Relaxed structures from a DFT study of N on Si's site at the coherent twin boundary on (111) in SiC (F-43m)

They can include metastable forms and reference structures, such as a clean host or a free molecule. Learned potentials proposed many of the starting structures, and made any amorphous part.

A guest at one site (C168NSi167, charge +1), relaxed in r2SCAN:
336
Lattice="9.2414 -5.3355 0 0 10.671 0 0 0 35.2273" pbc="T T T"
C 4.621 -2.669 1.887
C 7.701 -2.668 1.887
C 0.001 0 1.885
C 3.081 -0.001 1.885
C 6.161 0 1.885
C 1.541 2.668 1.885
C 4.622 2.668 1.885
C 7.702 2.668 1.887
C 0 5.336 1.887
C 3.081 5.335 1.885
C 6.162 5.336 1.887
C 1.541 8.002 1.887
Si 6.162 -3.557 2.512
Si 1.541 -0.89 2.508
Si 4.621 -0.89 2.508
Si 7.701 -0.889 2.509
Si 0 1.778 2.508
Si 3.081 1.778 2.507
Si 6.162 1.778 2.508
Si 1.541 4.446 2.508
Si 4.622 4.446 2.508
Si 7.703 4.446 2.509
Si 0.001 7.114 2.512
Si 3.081 7.113 2.509
C 6.162 -3.557 4.41
C 1.541 -0.89 4.403
C 4.621 -0.89 4.403
C 7.701 -0.889 4.405
C 0.001 1.779 4.403
C 3.081 1.778 4.401
C 6.162 1.779 4.403
C 1.54 4.446 4.403
C 4.622 4.446 4.403
C 7.703 4.447 4.405
C 0.001 7.114 4.41
C 3.081 7.112 4.405
Si 7.704 -4.447 5.028
Si 3.081 -1.78 5.024
Si 6.16 -1.777 5.028
Si 1.541 0.889 5.021
Si 4.621 0.889 5.021
Si 7.699 0.889 5.028
Si 0 3.557 5.024
Si 3.081 3.557 5.021
Si 6.162 3.557 5.024
Si 1.542 6.222 5.028
Si 4.62 6.222 5.028
Si 0.002 8.894 5.028
C 7.707 -4.446 6.927
C 6.158 -1.775 6.927
C 9.24 -1.778 6.919
C 1.543 0.89 6.916
C 4.619 0.89 6.916
C 7.697 0.889 6.927
C 3.081 3.554 6.916
C 6.163 3.558 6.919
C 1.543 6.22 6.927
C 4.619 6.22 6.927
C 0.004 8.896 6.927
C 3.081 8.89 6.919
Si 7.7 -2.665 7.547
Si 3.081 -0.001 7.536
Si 9.238 0 7.547
Si 1.54 2.668 7.536
Si 4.622 2.668 7.536
Si 7.704 2.671 7.547
Si 6.165 5.335 7.547
Si 1.543 8 7.547
Si 4.62 8 7.547
Si 0.012 0.006 7.555
Si 6.15 0.006 7.555
Si 3.081 5.322 7.555
C 7.696 -2.661 9.446
C 3.081 -0.005 9.436
C 9.233 0.001 9.446
C 1.537 2.67 9.436
C 4.625 2.67 9.436
C 7.707 2.675 9.446
C 6.171 5.336 9.446
C 1.544 7.994 9.446
C 4.618 7.994 9.446
C 0.026 0.014 9.475
C 6.136 0.014 9.475
C 3.081 5.306 9.475
Si 7.711 -4.439 10.066
Si 6.15 -1.775 10.066
Si 9.235 -1.775 10.061
Si 1.582 0.913 10.072
Si 4.58 0.913 10.072
Si 7.693 0.897 10.066
Si 3.081 3.509 10.072
Si 6.168 3.561 10.061
Si 1.538 6.212 10.066
Si 4.624 6.212 10.066
Si 0.012 8.896 10.066
Si 3.081 8.884 10.061
C 7.737 -4.436 11.952
C 6.135 -1.754 11.952
C 9.229 -1.771 11.951
C 7.667 0.899 11.952
C 1.702 0.982 12.014
C 4.46 0.982 12.014
C 3.081 3.371 12.014
C 6.174 3.564 11.951
C 1.549 6.189 11.952
C 4.613 6.189 11.952
C 0.027 8.917 11.952
C 3.081 8.877 11.951
Si 6.161 -3.557 12.584
Si 1.583 -0.876 12.596
Si 4.579 -0.876 12.596
Si 7.686 -0.881 12.582
Si 0.033 1.809 12.597
N 3.081 1.778 12.578
Si 6.129 1.809 12.596
Si 1.531 4.402 12.597
Si 4.631 4.402 12.596
Si 7.717 4.455 12.582
Si 0 7.114 12.584
Si 3.081 7.096 12.582
C 3.081 1.778 14.258
C 6.161 -3.557 14.461
C 9.238 -3.556 14.463
C 4.622 -0.894 14.463
C 7.699 -0.888 14.462
C 6.166 1.78 14.463
C 1.537 4.449 14.463
C 4.624 4.449 14.463
C 7.705 4.448 14.462
C 0 7.114 14.461
C 3.081 7.11 14.462
C 1.54 9.777 14.463
Si 3.081 -0.006 15.043
Si 1.536 2.67 15.043
Si 4.626 2.67 15.043
Si 7.697 -2.665 15.095
Si 0 -0.001 15.095
Si 6.162 -0.001 15.095
Si 9.237 0.002 15.095
Si 7.706 2.67 15.095
Si 3.081 5.336 15.095
Si 6.166 5.338 15.095
Si 1.541 7.997 15.095
Si 4.621 7.997 15.095
C 3.081 0.021 16.934
C 1.559 2.657 16.934
C 4.603 2.657 16.934
C 4.622 -2.667 16.971
C 7.702 -2.669 16.971
C 0 0 16.971
C 6.162 0 16.971
C 7.701 2.666 16.971
C 0.002 5.335 16.971
C 3.081 5.336 16.971
C 6.16 5.335 16.971
C 1.54 8.005 16.971
Si 3.081 -1.772 17.589
Si 6.163 -1.779 17.606
Si 1.542 0.89 17.593
Si 4.62 0.89 17.593
Si 7.702 0.888 17.606
Si 0.007 3.553 17.589
Si 3.081 3.556 17.593
Si 6.155 3.553 17.589
Si 9.24 3.557 17.606
Si 1.541 6.226 17.606
Si 4.62 6.226 17.606
Si 7.701 6.223 17.606
C 3.081 -1.771 19.473
C 6.163 -1.779 19.484
C 1.542 0.89 19.475
C 4.62 0.89 19.475
C 7.702 0.888 19.484
C 0.007 3.553 19.473
C 3.081 3.555 19.475
C 6.154 3.553 19.473
C 1.541 6.226 19.485
C 4.621 6.226 19.484
C 7.701 6.224 19.484
C -0.001 8.892 19.485
Si 6.161 -3.557 20.119
Si 1.54 -0.887 20.114
Si 4.622 -0.887 20.114
Si 7.705 -0.891 20.114
Si 0.002 1.777 20.114
Si 3.081 1.778 20.113
Si 6.16 1.777 20.114
Si 1.543 4.446 20.114
Si 4.619 4.446 20.114
Si 7.698 4.444 20.114
Si 0 7.114 20.119
Si 3.081 7.118 20.114
C 6.161 -3.557 22
C 1.541 -0.888 21.997
C 4.621 -0.888 21.996
C 7.704 -0.891 21.997
C 0.001 1.778 21.996
C 3.081 1.778 21.996
C 6.161 1.778 21.997
C 1.542 4.446 21.997
C 4.62 4.446 21.996
C 7.699 4.445 21.997
C 0.001 7.114 22
C 3.081 7.117 21.997
Si 4.621 -2.667 22.631
Si 7.703 -2.669 22.631
Si 0 -0.001 22.629
Si 3.081 0 22.63
Si 6.162 -0.001 22.629
Si 1.541 2.667 22.63
Si 4.621 2.667 22.63
Si 7.701 2.667 22.631
Si 0.002 5.335 22.631
Si 3.081 5.337 22.629
Si 6.16 5.335 22.631
Si 1.541 8.004 22.631
C 4.621 -2.667 24.514
C 7.702 -2.668 24.514
C 0 0 24.513
C 3.081 0 24.514
C 6.162 0 24.513
C 1.541 2.668 24.514
C 4.621 2.668 24.514
C 7.701 2.667 24.514
C 0.001 5.335 24.514
C 3.081 5.336 24.513
C 6.161 5.335 24.514
C 1.541 8.004 24.514
Si 7.702 -4.447 25.151
Si 3.081 -1.778 25.151
Si 6.162 -1.779 25.151
Si 1.541 0.889 25.15
Si 4.621 0.889 25.15
Si 7.702 0.889 25.151
Si 0.001 3.557 25.151
Si 3.081 3.557 25.15
Si 6.161 3.557 25.151
Si 1.541 6.225 25.151
Si 4.621 6.225 25.151
Si 0 8.892 25.151
C 7.702 -4.447 27.042
C 3.081 -1.779 27.042
C 6.162 -1.779 27.042
C 1.541 0.889 27.042
C 4.621 0.889 27.042
C 7.702 0.889 27.042
C 0.001 3.557 27.042
C 3.081 3.557 27.042
C 6.161 3.557 27.042
C 1.541 6.225 27.042
C 4.621 6.225 27.042
C 0.001 8.892 27.042
Si 4.621 -2.668 27.671
Si 7.702 -2.668 27.671
Si 0.001 0 27.671
Si 3.081 0 27.671
Si 6.162 0 27.671
Si 1.541 2.668 27.671
Si 4.621 2.668 27.671
Si 7.702 2.668 27.671
Si 0.001 5.335 27.671
Si 3.081 5.335 27.671
Si 6.162 5.335 27.671
Si 1.541 8.003 27.671
C 4.621 -2.668 29.558
C 7.702 -2.668 29.558
C 0.001 0 29.558
C 3.081 0 29.558
C 6.162 0 29.558
C 1.541 2.667 29.558
C 4.621 2.667 29.558
C 7.702 2.667 29.558
C 0.001 5.335 29.558
C 3.081 5.335 29.558
C 6.162 5.335 29.558
C 1.541 8.003 29.558
Si 6.162 -3.557 30.187
Si 1.541 -0.89 30.187
Si 4.621 -0.89 30.187
Si 7.702 -0.889 30.187
Si 0.001 1.778 30.187
Si 3.081 1.778 30.187
Si 6.162 1.778 30.187
Si 1.541 4.446 30.187
Si 4.621 4.446 30.187
Si 7.702 4.446 30.187
Si 0.001 7.114 30.187
Si 3.081 7.114 30.187
C 6.162 -3.557 32.077
C 1.541 -0.89 32.077
C 4.621 -0.89 32.077
C 7.702 -0.89 32.077
C 0.001 1.778 32.077
C 3.081 1.778 32.076
C 6.162 1.778 32.076
C 1.541 4.446 32.077
C 4.622 4.446 32.077
C 7.702 4.446 32.077
C 0.001 7.114 32.077
C 3.081 7.114 32.077
Si 7.702 -4.446 32.703
Si 3.081 -1.779 32.703
Si 6.162 -1.779 32.703
Si 1.541 0.889 32.703
Si 4.621 0.889 32.703
Si 7.702 0.889 32.703
Si 0.001 3.557 32.703
Si 3.081 3.557 32.703
Si 6.162 3.557 32.703
Si 1.541 6.224 32.703
Si 4.621 6.224 32.703
Si 0.001 8.892 32.703
C 7.702 -4.446 34.595
C 3.081 -1.779 34.595
C 6.161 -1.779 34.595
C 1.541 0.889 34.594
C 4.621 0.889 34.594
C 7.702 0.889 34.595
C 0 3.557 34.595
C 3.081 3.557 34.594
C 6.162 3.557 34.595
C 1.541 6.224 34.595
C 4.622 6.224 34.595
C 0.001 8.892 34.595
Si 4.621 -2.668 35.22
Si 7.701 -2.668 35.22
Si 0.001 0 35.219
Si 3.081 -0.001 35.219
Si 6.162 0 35.219
Si 1.541 2.668 35.219
Si 4.622 2.668 35.219
Si 7.702 2.668 35.22
Si 0 5.336 35.22
Si 3.081 5.335 35.219
Si 6.162 5.336 35.22
Si 1.541 8.003 35.22

A guest at one site (C168NSi167, charge +1), relaxed in r2SCAN:
336
Lattice="9.2414 -5.3355 0 0 10.671 0 0 0 35.2273" pbc="T T T"
C 4.621 -2.668 1.883
C 7.701 -2.668 1.883
C 0 0 1.882
C 3.081 0 1.883
C 6.161 0 1.883
C 1.541 2.668 1.883
C 4.621 2.668 1.883
C 7.702 2.668 1.883
C 0 5.335 1.883
C 3.081 5.335 1.883
C 6.161 5.336 1.883
C 1.541 8.003 1.883
Si 6.161 -3.557 2.508
Si 1.541 -0.889 2.507
Si 4.621 -0.889 2.508
Si 7.701 -0.889 2.508
Si 0 1.778 2.507
Si 3.081 1.779 2.508
Si 6.162 1.778 2.508
Si 1.541 4.446 2.508
Si 4.621 4.446 2.508
Si 7.702 4.446 2.507
Si 0 7.114 2.508
Si 3.081 7.114 2.508
C 6.161 -3.557 4.401
C 1.541 -0.889 4.401
C 4.621 -0.889 4.402
C 7.701 -0.89 4.402
C 0.001 1.778 4.401
C 3.081 1.779 4.401
C 6.162 1.778 4.402
C 1.541 4.446 4.402
C 4.621 4.447 4.402
C 7.702 4.446 4.401
C 0.001 7.114 4.401
C 3.08 7.114 4.402
Si 7.701 -4.446 5.023
Si 3.081 -1.778 5.024
Si 6.161 -1.779 5.025
Si 1.541 0.889 5.023
Si 4.621 0.89 5.025
Si 7.702 0.889 5.025
Si 0.001 3.557 5.024
Si 3.082 3.557 5.025
Si 6.162 3.557 5.024
Si 1.54 6.224 5.025
Si 4.621 6.226 5.025
Si 0.001 8.892 5.023
C 7.701 -4.446 6.918
C 3.08 -1.778 6.918
C 6.16 -1.779 6.92
C 1.541 0.89 6.918
C 4.622 0.891 6.92
C 7.703 0.888 6.92
C 0.001 3.556 6.918
C 3.083 3.557 6.92
C 6.163 3.558 6.918
C 1.54 6.224 6.92
C 4.621 6.226 6.92
C 0.001 8.892 6.918
Si 4.618 -2.666 7.548
Si 7.701 -2.667 7.544
Si 0.001 0 7.541
Si 3.082 0 7.544
Si 6.162 0 7.544
Si 1.541 2.668 7.544
Si 4.625 2.67 7.548
Si 7.702 2.667 7.544
Si 0.001 5.332 7.548
Si 3.081 5.336 7.544
Si 6.161 5.336 7.544
Si 1.541 8.003 7.544
C 7.699 -2.668 9.445
C 0.001 0 9.442
C 3.082 0.002 9.445
C 6.162 0 9.443
C 1.544 2.668 9.445
C 7.703 2.666 9.445
C 3.081 5.336 9.443
C 6.161 5.338 9.445
C 1.54 8.001 9.445
C 4.613 -2.663 9.453
C 4.63 2.673 9.453
C 0.001 5.326 9.453
Si 7.701 -4.445 10.055
Si 3.07 -1.772 10.073
Si 6.158 -1.776 10.064
Si 1.542 0.89 10.055
Si 4.625 0.892 10.064
Si 7.702 0.885 10.064
Si 0.001 3.544 10.073
Si 3.085 3.559 10.064
Si 6.173 3.564 10.073
Si 1.541 6.22 10.064
Si 4.618 6.227 10.064
Si 0.001 8.891 10.055
C 7.699 -4.444 11.95
C 1.545 0.891 11.95
C 0.001 8.889 11.95
C 3.057 -1.764 11.987
C 6.154 -1.776 11.957
C 4.627 0.895 11.957
C 7.704 0.881 11.958
C 0.001 3.529 11.987
C 3.09 3.559 11.957
C 6.186 3.571 11.987
C 1.539 6.217 11.957
C 4.616 6.231 11.957
Si 6.155 -3.553 12.575
Si 1.5 -0.865 12.587
Si 4.613 -0.881 12.581
Si 7.7 -0.901 12.581
Si 0.001 1.731 12.587
Si 3.088 1.783 12.575
Si 6.173 1.782 12.581
Si 1.543 4.435 12.581
Si 4.63 4.454 12.581
Si 7.743 4.47 12.587
Si 0.001 7.106 12.575
Si 3.07 7.118 12.581
C 6.149 -3.55 14.466
C 4.586 -0.879 14.468
C 7.711 -0.925 14.468
C 1.38 -0.796 14.531
C 0.001 1.592 14.531
C 3.094 1.786 14.466
C 6.188 1.804 14.468
C 1.532 4.411 14.468
C 4.657 4.456 14.468
C 7.863 4.539 14.531
C 0.001 7.099 14.466
C 3.055 7.139 14.468
Si 4.606 -2.659 15.098
Si 7.692 -2.712 15.112
N 0.001 0 15.095
Si 3.048 0.03 15.112
Si 6.162 0 15.099
Si 1.551 2.624 15.112
Si 4.637 2.677 15.098
Si 7.745 2.681 15.112
Si 0.001 5.317 15.098
Si 3.081 5.335 15.099
Si 6.195 5.366 15.112
Si 1.498 8.016 15.112
C 0.001 0 16.773
C 4.619 -2.666 16.977
C 7.699 -2.665 16.978
C 3.086 0.001 16.978
C 6.162 0 16.976
C 1.544 2.671 16.978
C 4.624 2.669 16.977
C 7.701 2.663 16.978
C 0.001 5.332 16.977
C 3.081 5.335 16.976
C 6.157 5.337 16.978
C 1.542 7.998 16.978
Si 7.697 -4.444 17.558
Si 3.082 -1.779 17.61
Si 6.157 -1.776 17.61
Si 1.546 0.892 17.558
Si 4.626 0.892 17.61
Si 7.702 0.883 17.61
Si 0.001 3.558 17.61
Si 3.086 3.559 17.61
Si 6.161 3.556 17.61
Si 1.541 6.219 17.61
Si 4.617 6.227 17.61
Si 0.001 8.887 17.558
C 7.72 -4.457 19.449
C 1.522 0.878 19.449
C 0.001 8.913 19.449
C 3.082 -1.779 19.486
C 6.163 -1.779 19.486
C 4.621 0.887 19.486
C 7.701 0.89 19.486
C 0.001 3.557 19.486
C 3.08 3.557 19.486
C 6.161 3.556 19.486
C 1.542 6.226 19.486
C 4.622 6.223 19.486
Si 6.168 -3.561 20.104
Si 1.54 -0.889 20.108
Si 4.622 -0.891 20.122
Si 7.703 -0.888 20.122
Si 0.001 1.777 20.108
Si 3.075 1.775 20.104
Si 6.16 1.778 20.122
Si 1.54 4.447 20.122
Si 4.621 4.445 20.122
Si 7.703 4.446 20.108
Si 0.001 7.121 20.104
Si 3.083 7.114 20.122
C 6.168 -3.561 21.988
C 1.539 -0.889 21.99
C 4.622 -0.891 22
C 7.702 -0.889 22
C 0.001 1.776 21.99
C 3.074 1.774 21.988
C 6.16 1.778 22
C 1.54 4.447 22
C 4.621 4.445 22
C 7.703 4.447 21.99
C 0.001 7.121 21.988
C 3.082 7.113 22
Si 4.625 -2.67 22.629
Si 7.704 -2.669 22.629
Si 0.001 -0.001 22.628
Si 3.08 -0.002 22.629
Si 6.162 -0.001 22.634
Si 1.539 2.667 22.629
Si 4.618 2.665 22.629
Si 7.701 2.669 22.629
Si 0.001 5.339 22.629
Si 3.081 5.335 22.634
Si 6.163 5.333 22.629
Si 1.541 8.005 22.629
C 4.624 -2.67 24.511
C 7.703 -2.669 24.511
C 0.001 -0.001 24.51
C 3.08 -0.001 24.511
C 6.161 -0.001 24.514
C 1.54 2.667 24.511
C 4.619 2.666 24.511
C 7.702 2.668 24.511
C 0.001 5.338 24.511
C 3.081 5.335 24.514
C 6.162 5.335 24.511
C 1.541 8.004 24.511
Si 7.702 -4.447 25.15
Si 3.082 -1.78 25.149
Si 1.54 0.888 25.15
Si 0.001 3.557 25.149
Si 6.161 3.556 25.149
Si 0.001 8.892 25.15
Si 6.163 -1.78 25.15
Si 4.62 0.888 25.15
Si 7.702 0.89 25.15
Si 3.08 3.556 25.15
Si 1.541 6.225 25.15
Si 4.622 6.223 25.15
C 7.702 -4.447 27.039
C 3.081 -1.779 27.039
C 6.162 -1.779 27.04
C 1.54 0.889 27.039
C 4.621 0.888 27.04
C 7.702 0.889 27.04
C 0 3.557 27.039
C 3.081 3.556 27.04
C 6.161 3.556 27.039
C 1.541 6.225 27.04
C 4.622 6.224 27.04
C 0 8.892 27.039
Si 4.621 -2.669 27.67
Si 7.702 -2.668 27.67
Si 0 -0.001 27.67
Si 3.081 -0.001 27.67
Si 6.161 -0.001 27.67
Si 1.54 2.667 27.67
Si 4.621 2.667 27.67
Si 7.701 2.667 27.67
Si 0 5.335 27.67
Si 3.081 5.335 27.67
Si 6.162 5.335 27.67
Si 1.541 8.003 27.67
C 4.621 -2.668 29.555
C 7.702 -2.668 29.555
C 0 0 29.556
C 3.081 -0.001 29.555
C 6.161 0 29.555
C 1.54 2.667 29.555
C 4.621 2.667 29.555
C 7.701 2.667 29.555
C 0 5.335 29.555
C 3.081 5.335 29.555
C 6.161 5.335 29.555
C 1.541 8.003 29.555
Si 6.161 -3.557 30.186
Si 1.541 -0.89 30.186
Si 4.621 -0.89 30.186
Si 7.702 -0.89 30.186
Si 0 1.778 30.186
Si 3.081 1.778 30.186
Si 6.161 1.778 30.186
Si 1.541 4.446 30.186
Si 4.621 4.446 30.186
Si 7.702 4.446 30.186
Si 0 7.114 30.186
Si 3.081 7.114 30.186
C 6.161 -3.557 32.074
C 1.541 -0.89 32.074
C 4.621 -0.89 32.074
C 7.701 -0.89 32.074
C 0 1.778 32.074
C 3.081 1.778 32.074
C 6.161 1.778 32.074
C 1.541 4.446 32.074
C 4.621 4.446 32.074
C 7.701 4.446 32.074
C 0 7.114 32.074
C 3.081 7.114 32.074
Si 7.701 -4.447 32.702
Si 3.081 -1.779 32.702
Si 6.161 -1.779 32.702
Si 1.541 0.889 32.702
Si 4.621 0.889 32.702
Si 7.701 0.889 32.702
Si 0 3.557 32.702
Si 3.081 3.557 32.702
Si 6.161 3.557 32.702
Si 1.541 6.224 32.702
Si 4.621 6.225 32.702
Si 0 8.892 32.702
C 7.701 -4.446 34.592
C 3.081 -1.779 34.592
C 6.161 -1.779 34.592
C 1.541 0.889 34.592
C 4.621 0.889 34.592
C 7.702 0.889 34.592
C 0 3.557 34.592
C 3.081 3.557 34.592
C 6.161 3.557 34.592
C 1.541 6.225 34.592
C 4.621 6.225 34.592
C 0 8.892 34.592
Si 4.621 -2.668 35.219
Si 7.701 -2.668 35.219
Si 0 0 35.218
Si 3.081 0 35.218
Si 6.161 0 35.219
Si 1.541 2.668 35.218
Si 4.621 2.668 35.219
Si 7.702 2.668 35.219
Si 0 5.335 35.219
Si 3.081 5.335 35.219
Si 6.161 5.335 35.218
Si 1.541 8.003 35.218
